Relaxed surfaces of KCN (Pmmn)

Miller indices refer to the conventional cell with roughly a = 4.2 Å, b = 6.1 Å, c = 5.2 Å. A slab's termination, or an adsorbate's site, needn't be the most stable one. Unless it was free, the lattice is the bulk crystal's, which may come from another functional.

A (010) slab (6 C, 6 K and 6 N atoms), relaxed in r2SCAN:
18
Lattice="4.2003 0 0 0 5.2993 0 0 0 30.7663" pbc="T T F"
C 2.1 0.761 7.689
K 0 3.831 7.828
N 2.1 1.915 7.878
K 2.1 1.495 10.813
N 0 3.426 10.834
C 0 4.595 10.822
C 2.1 0.755 13.861
N 2.1 1.924 13.858
K 0 3.849 13.866
K 2.1 1.45 16.901
N 0 3.375 16.908
C 0 4.544 16.906
C 2.1 0.704 19.944
N 2.1 1.873 19.933
K 0 3.805 19.953
K 2.1 1.468 22.938
N 0 3.384 22.889
C 0 4.538 23.078

A (101) slab (10 C, 10 K and 10 N atoms), relaxed in r2SCAN:
30
Lattice="6.0825 0 0 0 6.7621 0 0 0 29.4591" pbc="T T F"
N 0 1.508 7.936
C 3.041 4.893 7.955
K 3.041 1.064 8.103
K 0 4.26 8.289
N 3.041 3.832 8.447
C 0 0.468 8.469
C 3.041 0.706 11.095
N 0 4.106 11.103
K 3.041 3.737 11.336
K 0 0.159 11.51
C 0 3.176 11.811
N 3.041 6.539 11.805
C 3.041 3.315 14.359
N 0 6.718 14.356
K 3.041 6.358 14.64
K 0 2.774 14.819
N 3.041 2.414 15.103
C 0 5.816 15.1
C 3.041 5.956 17.648
N 0 2.592 17.654
K 3.041 2.21 17.949
K 0 5.395 18.123
C 0 1.664 18.365
N 3.041 5.026 18.357
C 3.041 1.902 20.99
N 0 5.3 21.012
K 3.041 4.872 21.17
K 0 1.305 21.356
N 3.041 0.862 21.523
C 0 4.239 21.504

A (111) slab (10 C, 10 K and 10 N atoms), relaxed in r2SCAN:
30
Lattice="6.7621 0 0 2.609 6.9161 0 0 0 29.2207" pbc="T T F"
C 7.076 6.213 7.976
K 4.163 6.424 8.123
N 8.181 6.262 8.356
N 1.183 2.036 9.553
K 5.206 1.868 9.748
C 2.295 1.871 9.869
C 4.562 4.841 10.583
K 8.218 4.707 10.813
N 5.385 4.454 11.316
N 5.256 0.504 12.207
K 2.456 0.351 12.539
C 6.235 0.209 12.773
C 1.906 3.278 13.511
K 5.626 3.12 13.81
N 2.791 2.904 14.177
N 5.276 5.903 15.044
K 2.441 5.687 15.41
C 6.161 5.53 15.71
C 5.985 1.683 16.448
K 3.001 1.54 16.682
N 6.964 1.387 17.014
N 2.681 4.353 17.904
K 6.61 4.1 18.408
C 3.505 3.967 18.638
C 3.162 0.021 19.352
K 0.251 0.023 19.472
N 6.884 6.772 19.668
N 6.648 2.545 20.865
K 3.903 2.384 21.098
C 0.991 2.594 21.245

A (100) slab (16 C, 16 K and 16 N atoms), relaxed in r2SCAN:
48
Lattice="6.0825 0 0 0 10.5987 0 0 0 32.3611" pbc="T T F"
N 3.041 3.274 7.688
K 0 3.794 7.716
C 3.041 4.428 7.882
C 0 5.952 9.631
N 0 1.986 9.771
K 3.041 1.535 9.908
K 3.041 6.641 9.903
C 0 0.873 10.132
N 0 6.942 10.252
N 3.041 8.698 11.869
C 3.041 9.866 11.933
N 3.041 3.402 11.982
K 0 3.906 11.962
C 3.041 4.569 12.039
K 0 9.143 11.985
N 0 1.95 14.025
C 0 0.785 14.128
K 3.041 1.465 14.08
C 0 6.09 14.052
K 3.041 6.834 14.077
N 0 7.255 14.149
K 0 3.882 16.138
C 3.041 4.595 16.147
N 3.041 3.426 16.156
N 3.041 8.725 16.205
K 0 9.181 16.223
C 3.041 9.894 16.214
N 0 1.955 18.212
C 0 6.085 18.233
C 0 0.79 18.309
K 3.041 1.535 18.284
K 3.041 6.764 18.281
N 0 7.249 18.336
C 3.041 9.869 20.322
K 0 3.844 20.376
C 3.041 4.566 20.428
N 3.041 8.701 20.379
K 0 9.206 20.399
N 3.041 3.399 20.492
N 0 1.642 22.109
C 0 6.172 22.229
K 3.041 1.341 22.458
K 3.041 6.835 22.453
N 0 7.285 22.591
C 0 0.653 22.73
C 3.041 9.727 24.479
K 0 9.093 24.646
N 3.041 8.573 24.673
